Relaxed structures: RbK2H2F

Biaxial strain was applied to RbK2H2F in the (001) plane. Positive strain is tensile. Indices refer to the conventional cell of the ordered crystal (I4/mmm). The atoms and the rest of the lattice relaxed, so that the only stress is the imposed one.

RbK2H2F (I4/mmm), relaxed in optB88-vdW (VASP):
{"group": "I4/mmm", "cell": {"a": 3.968, "c": 16.768}, "sites": [["F", "2b", 0, 0, 0.5], ["H", "4e", 0, 0, 0.1698], ["K", "4e", 0, 0, 0.3352], ["Rb", "2a", 0, 0, 0]]}

RbK2H2F (I4/mmm), relaxed in LAK (VASP):
{"group": "I4/mmm", "cell": {"a": 3.965, "c": 16.753}, "sites": [["F", "2b", 0, 0, 0.5], ["H", "4e", 0, 0, 0.17], ["K", "4e", 0, 0, 0.3358], ["Rb", "2a", 0, 0, 0]]}

RbK2H2F (I4/mmm), relaxed in MS1 (VASP):
{"group": "I4/mmm", "cell": {"a": 4.035, "c": 17.072}, "sites": [["F", "2b", 0, 0, 0.5], ["H", "4e", 0, 0, 0.1697], ["K", "4e", 0, 0, 0.3353], ["Rb", "2a", 0, 0, 0]]}

RbK2H2F (I4/mmm), relaxed in LDA (CP2K):
{"group": "I4/mmm", "cell": {"a": 3.844, "c": 16.166}, "sites": [["F", "2b", 0, 0, 0.5], ["H", "4e", 0, 0, 0.1712], ["K", "4e", 0, 0, 0.3354], ["Rb", "2a", 0, 0, 0]]}

RbK2H2F (I4/mmm), -0.75% biaxial strain in the (001) plane, relaxed in r2SCAN (our DFT code):
{"group": "I4/mmm", "cell": {"a": 3.959, "c": 16.922}, "sites": [["F", "2b", 0, 0, 0.5], ["H", "4e", 0, 0, 0.1698], ["K", "4e", 0, 0, 0.3359], ["Rb", "2a", 0, 0, 0]]}

RbK2H2F (I4/mmm), -0.75% biaxial strain in the (001) plane, relaxed in PBEsol (our DFT code):
{"group": "I4/mmm", "cell": {"a": 3.93, "c": 16.808}, "sites": [["F", "2b", 0, 0, 0.5], ["H", "4e", 0, 0, 0.1697], ["K", "4e", 0, 0, 0.3354], ["Rb", "2a", 0, 0, 0]]}

RbK2H2F (I4/mmm), -0.75% biaxial strain in the (001) plane, relaxed in optB88-vdW (VASP):
{"group": "I4/mmm", "cell": {"a": 3.939, "c": 16.807}, "sites": [["F", "2b", 0, 0, 0.5], ["H", "4e", 0, 0, 0.1698], ["K", "4e", 0, 0, 0.3352], ["Rb", "2a", 0, 0, 0]]}

RbK2H2F (I4/mmm), -0.75% biaxial strain in the (001) plane, relaxed in LAK (VASP):
{"group": "I4/mmm", "cell": {"a": 3.935, "c": 16.796}, "sites": [["F", "2b", 0, 0, 0.5], ["H", "4e", 0, 0, 0.17], ["K", "4e", 0, 0, 0.3357], ["Rb", "2a", 0, 0, 0]]}

RbK2H2F (I4/mmm), -0.75% biaxial strain in the (001) plane, relaxed in MS1 (VASP):
{"group": "I4/mmm", "cell": {"a": 4.005, "c": 17.127}, "sites": [["F", "2b", 0, 0, 0.5], ["H", "4e", 0, 0, 0.1697], ["K", "4e", 0, 0, 0.3352], ["Rb", "2a", 0, 0, 0]]}

RbK2H2F (I4/mmm), -0.75% biaxial strain in the (001) plane, relaxed in LDA (CP2K):
{"group": "I4/mmm", "cell": {"a": 3.815, "c": 16.218}, "sites": [["F", "2b", 0, 0, 0.5], ["H", "4e", 0, 0, 0.1712], ["K", "4e", 0, 0, 0.3353], ["Rb", "2a", 0, 0, 0]]}

RbK2H2F (I4/mmm), +0.75% biaxial strain in the (001) plane, relaxed in r2SCAN (our DFT code):
{"group": "I4/mmm", "cell": {"a": 4.019, "c": 16.829}, "sites": [["F", "2b", 0, 0, 0.5], ["H", "4e", 0, 0, 0.1698], ["K", "4e", 0, 0, 0.3361], ["Rb", "2a", 0, 0, 0]]}

RbK2H2F (I4/mmm), +0.75% biaxial strain in the (001) plane, relaxed in PBEsol (our DFT code):
{"group": "I4/mmm", "cell": {"a": 3.99, "c": 16.706}, "sites": [["F", "2b", 0, 0, 0.5], ["H", "4e", 0, 0, 0.1697], ["K", "4e", 0, 0, 0.3356], ["Rb", "2a", 0, 0, 0]]}

RbK2H2F (I4/mmm), +0.75% biaxial strain in the (001) plane, relaxed in optB88-vdW (VASP):
{"group": "I4/mmm", "cell": {"a": 3.998, "c": 16.727}, "sites": [["F", "2b", 0, 0, 0.5], ["H", "4e", 0, 0, 0.1699], ["K", "4e", 0, 0, 0.3353], ["Rb", "2a", 0, 0, 0]]}

RbK2H2F (I4/mmm), +0.75% biaxial strain in the (001) plane, relaxed in LAK (VASP):
{"group": "I4/mmm", "cell": {"a": 3.995, "c": 16.71}, "sites": [["F", "2b", 0, 0, 0.5], ["H", "4e", 0, 0, 0.1701], ["K", "4e", 0, 0, 0.3358], ["Rb", "2a", 0, 0, 0]]}

RbK2H2F (I4/mmm), +0.75% biaxial strain in the (001) plane, relaxed in MS1 (VASP):
{"group": "I4/mmm", "cell": {"a": 4.065, "c": 17.018}, "sites": [["F", "2b", 0, 0, 0.5], ["H", "4e", 0, 0, 0.1697], ["K", "4e", 0, 0, 0.3354], ["Rb", "2a", 0, 0, 0]]}

RbK2H2F (I4/mmm), +0.75% biaxial strain in the (001) plane, relaxed in LDA (CP2K):
{"group": "I4/mmm", "cell": {"a": 3.873, "c": 16.113}, "sites": [["F", "2b", 0, 0, 0.5], ["H", "4e", 0, 0, 0.1713], ["K", "4e", 0, 0, 0.3354], ["Rb", "2a", 0, 0, 0]]}

RbK2H2F (I4/mmm), +1.5% biaxial strain in the (001) plane, relaxed in r2SCAN (our DFT code):
{"group": "I4/mmm", "cell": {"a": 4.049, "c": 16.785}, "sites": [["F", "2b", 0, 0, 0.5], ["H", "4e", 0, 0, 0.1698], ["K", "4e", 0, 0, 0.3362], ["Rb", "2a", 0, 0, 0]]}

RbK2H2F (I4/mmm), +1.5% biaxial strain in the (001) plane, relaxed in PBEsol (our DFT code):
{"group": "I4/mmm", "cell": {"a": 4.019, "c": 16.657}, "sites": [["F", "2b", 0, 0, 0.5], ["H", "4e", 0, 0, 0.1697], ["K", "4e", 0, 0, 0.3357], ["Rb", "2a", 0, 0, 0]]}

RbK2H2F (I4/mmm), +1.5% biaxial strain in the (001) plane, relaxed in optB88-vdW (VASP):
{"group": "I4/mmm", "cell": {"a": 4.028, "c": 16.688}, "sites": [["F", "2b", 0, 0, 0.5], ["H", "4e", 0, 0, 0.1699], ["K", "4e", 0, 0, 0.3354], ["Rb", "2a", 0, 0, 0]]}

RbK2H2F (I4/mmm), +1.5% biaxial strain in the (001) plane, relaxed in LAK (VASP):
{"group": "I4/mmm", "cell": {"a": 4.025, "c": 16.668}, "sites": [["F", "2b", 0, 0, 0.5], ["H", "4e", 0, 0, 0.1701], ["K", "4e", 0, 0, 0.3359], ["Rb", "2a", 0, 0, 0]]}

RbK2H2F (I4/mmm), +1.5% biaxial strain in the (001) plane, relaxed in MS1 (VASP):
{"group": "I4/mmm", "cell": {"a": 4.096, "c": 16.966}, "sites": [["F", "2b", 0, 0, 0.5], ["H", "4e", 0, 0, 0.1697], ["K", "4e", 0, 0, 0.3355], ["Rb", "2a", 0, 0, 0]]}

RbK2H2F (I4/mmm), +1.5% biaxial strain in the (001) plane, relaxed in LDA (CP2K):
{"group": "I4/mmm", "cell": {"a": 3.902, "c": 16.062}, "sites": [["F", "2b", 0, 0, 0.5], ["H", "4e", 0, 0, 0.1713], ["K", "4e", 0, 0, 0.3354], ["Rb", "2a", 0, 0, 0]]}

RbK2H2F (I4/mmm), +1.5% biaxial strain in the (001) plane, other dimensions held, relaxed in r2SCAN (our DFT code):
{"group": "I4/mmm", "cell": {"a": 4.049, "c": 16.877}, "sites": [["F", "2b", 0, 0, 0.5], ["H", "4e", 0, 0, 0.1697], ["K", "4e", 0, 0, 0.3362], ["Rb", "2a", 0, 0, 0]]}

RbK2H2F (I4/mmm), +1.5% biaxial strain in the (001) plane, other dimensions held, relaxed in PBEsol (our DFT code):
{"group": "I4/mmm", "cell": {"a": 4.019, "c": 16.757}, "sites": [["F", "2b", 0, 0, 0.5], ["H", "4e", 0, 0, 0.1696], ["K", "4e", 0, 0, 0.3357], ["Rb", "2a", 0, 0, 0]]}

RbK2H2F (I4/mmm), +1.5% biaxial strain in the (001) plane, other dimensions held, relaxed in optB88-vdW (VASP):
{"group": "I4/mmm", "cell": {"a": 4.028, "c": 16.765}, "sites": [["F", "2b", 0, 0, 0.5], ["H", "4e", 0, 0, 0.1698], ["K", "4e", 0, 0, 0.3354], ["Rb", "2a", 0, 0, 0]]}

RbK2H2F (I4/mmm), +1.5% biaxial strain in the (001) plane, other dimensions held, relaxed in LAK (VASP):
{"group": "I4/mmm", "cell": {"a": 4.025, "c": 16.754}, "sites": [["F", "2b", 0, 0, 0.5], ["H", "4e", 0, 0, 0.17], ["K", "4e", 0, 0, 0.336], ["Rb", "2a", 0, 0, 0]]}

RbK2H2F (I4/mmm), +1.5% biaxial strain in the (001) plane, other dimensions held, relaxed in MS1 (VASP):
{"group": "I4/mmm", "cell": {"a": 4.096, "c": 17.072}, "sites": [["F", "2b", 0, 0, 0.5], ["H", "4e", 0, 0, 0.1696], ["K", "4e", 0, 0, 0.3355], ["Rb", "2a", 0, 0, 0]]}

RbK2H2F (I4/mmm), +1.5% biaxial strain in the (001) plane, other dimensions held, relaxed in LDA (CP2K):
{"group": "I4/mmm", "cell": {"a": 3.902, "c": 16.164}, "sites": [["F", "2b", 0, 0, 0.5], ["H", "4e", 0, 0, 0.1712], ["K", "4e", 0, 0, 0.3355], ["Rb", "2a", 0, 0, 0]]}
